Relaxed structures: In0.125Al0.3125Ga0.5625N/Al0.125Ga0.875N on GaN(0001)

Each layer is strained to the substrate's lattice, and an alloy is one quasirandom cell.

A superlattice of the two layers (Al13Ga32In3N48), relaxed in r2SCAN:
96
Lattice="6.364 0 0 -3.182 5.5114 0 0 0 31.0789" pbc="T T T"
N 4.683 0.867 0.627
N -0.036 3.796 0.591
N 1.68 0.829 0.65
N 3.219 3.696 0.729
Ga 3.184 1.823 1.333
Al -1.568 4.599 1.31
Ga 1.571 4.596 1.32
In 0.002 1.848 1.356
N -1.541 4.615 3.231
N 3.188 1.79 3.309
N 1.552 4.617 3.302
N 0.001 1.837 3.487
Al 1.607 0.901 3.923
Al -0.005 3.693 3.928
Ga 3.196 3.682 3.871
Al 4.765 0.911 3.951
N 1.606 0.9 5.812
N -0.006 3.694 5.815
N 3.195 3.681 5.819
N 4.767 0.913 5.852
Ga 0.022 1.847 6.445
Ga 3.169 1.852 6.472
Ga -1.592 4.591 6.5
Ga 1.599 4.572 6.475
N 0.105 1.897 8.399
N 3.094 1.945 8.415
N 1.641 4.462 8.416
N -1.631 4.569 8.467
Ga 1.611 0.919 9.082
In 4.768 0.916 9.104
Ga 0.011 3.69 9.082
Al 3.179 3.672 9.112
N 1.688 0.828 11.039
N -0.03 3.803 11.039
N 3.217 3.694 11.065
N 4.688 0.869 11.205
Al -1.581 4.599 11.717
Ga 3.165 1.841 11.775
In 0.037 1.858 11.805
Ga 1.586 4.576 11.773
N -1.556 4.614 13.661
N 1.546 4.598 13.749
N 3.164 1.796 13.753
N -0.002 1.836 13.925
Ga 3.185 3.678 14.332
Al 1.591 0.901 14.375
Al 4.756 0.908 14.366
Al -0.015 3.684 14.371
N 1.558 0.921 16.267
N 4.791 0.927 16.261
N -0.013 3.647 16.259
N 3.181 3.677 16.28
Al -0.008 1.837 16.865
Ga 3.175 1.828 16.896
Ga -1.59 4.591 16.922
Ga 1.576 4.591 16.905
N 3.176 1.836 18.842
N -0.006 1.878 18.783
N -1.561 4.573 18.871
N 1.551 4.572 18.861
Ga 1.575 0.924 19.463
Ga 4.778 0.922 19.459
Al -0.004 3.663 19.456
Ga 3.175 3.674 19.477
N 1.585 0.92 21.417
N 4.773 0.919 21.415
N -0.003 3.667 21.358
N 3.178 3.672 21.43
Ga -0.004 1.843 22.05
Ga -1.584 4.589 22.043
Ga 1.578 4.589 22.044
Ga 3.179 1.832 22.057
N -0.002 1.839 24.001
N 3.181 1.831 24.016
N -1.585 4.594 24.004
N 1.583 4.594 24.004
Ga 3.181 3.677 24.629
Ga 1.584 0.919 24.652
Ga 4.777 0.919 24.654
Ga -0.001 3.67 24.653
N 1.552 0.939 26.616
N 4.813 0.938 26.621
N 0.001 3.632 26.611
N 3.182 3.679 26.579
Al 0.002 1.842 27.241
Ga 3.181 1.843 27.215
Ga -1.591 4.59 27.225
Ga 1.593 4.588 27.229
N 0.003 1.881 29.156
N 3.182 1.851 29.162
N -1.562 4.57 29.175
N 1.566 4.567 29.184
Ga 1.603 0.911 29.787
Ga 4.767 0.914 29.774
Al -0.001 3.688 29.784
Ga 3.188 3.679 29.829

A superlattice of the two layers (Al11Ga35In2N48), relaxed in r2SCAN:
96
Lattice="6.364 0 0 -3.182 5.5114 0 0 0 31.0789" pbc="T T T"
N 0.004 1.842 0.725
N 3.189 1.796 0.705
N -1.544 4.616 0.686
N 1.556 4.618 0.699
Al 1.597 0.917 1.284
Al 4.779 0.921 1.301
Al 0.002 3.679 1.29
Ga 3.192 3.681 1.276
N 1.599 0.912 3.178
N 4.779 0.921 3.21
N 0 3.684 3.182
N 3.196 3.682 3.213
Ga 0.024 1.85 3.835
Ga 3.172 1.85 3.842
Ga 1.599 4.578 3.845
Ga -1.585 4.596 3.866
N 0.106 1.897 5.784
N 3.096 1.942 5.787
N 1.64 4.466 5.789
N -1.626 4.572 5.838
Ga 1.615 0.919 6.462
In 4.769 0.916 6.489
Ga 0.013 3.694 6.462
Al 3.181 3.673 6.48
N 1.69 0.828 8.42
N 3.218 3.694 8.437
N -0.028 3.804 8.42
N 4.689 0.87 8.59
Al -1.581 4.598 9.096
Ga 3.166 1.843 9.157
In 0.04 1.859 9.188
Ga 1.589 4.575 9.155
N -1.559 4.611 11.04
N 3.163 1.797 11.134
N 1.548 4.596 11.13
N -0.003 1.834 11.312
Al 4.753 0.906 11.745
Ga 3.184 3.677 11.72
Al 1.591 0.898 11.755
Al -0.016 3.685 11.75
N 1.589 0.899 13.646
N 4.755 0.906 13.64
N -0.016 3.684 13.637
N 3.178 3.675 13.678
Ga -0.011 1.835 14.278
Ga 3.173 1.827 14.299
Ga -1.594 4.588 14.324
Ga 1.574 4.588 14.307
N 3.174 1.833 16.249
N -0.008 1.874 16.252
N -1.563 4.569 16.278
N 1.547 4.568 16.269
Ga 1.579 0.917 16.885
Ga 4.768 0.915 16.883
Al -0.007 3.668 16.882
Ga 3.173 3.671 16.889
N 1.584 0.916 18.841
N 4.766 0.915 18.839
N -0.006 3.669 18.784
N 3.175 3.67 18.845
Ga -0.007 1.84 19.469
Ga 3.175 1.832 19.481
Ga -1.59 4.586 19.47
Ga 1.577 4.586 19.471
N -0.005 1.837 21.424
N 3.177 1.832 21.44
N -1.591 4.591 21.43
N 1.582 4.591 21.431
Ga 1.582 0.917 22.076
Ga 4.773 0.917 22.076
Ga -0.005 3.669 22.077
Ga 3.178 3.674 22.066
N 1.551 0.937 24.042
N 4.809 0.937 24.042
N -0.002 3.633 24.036
N 3.18 3.677 24.021
Al -0.002 1.84 24.659
Ga 3.18 1.836 24.652
Ga -1.589 4.592 24.663
Ga 1.586 4.592 24.662
N 3.183 1.839 26.603
N 0.001 1.881 26.562
N -1.556 4.575 26.624
N 1.557 4.575 26.623
Ga 1.583 0.925 27.227
Ga 4.783 0.924 27.226
Al 0.001 3.668 27.221
Ga 3.182 3.677 27.242
N 0.005 3.668 29.123
N 1.589 0.924 29.182
N 4.782 0.923 29.181
N 3.184 3.675 29.198
Ga 0.002 1.846 29.83
Ga 3.187 1.833 29.825
Ga -1.575 4.593 29.807
Ga 1.583 4.594 29.815
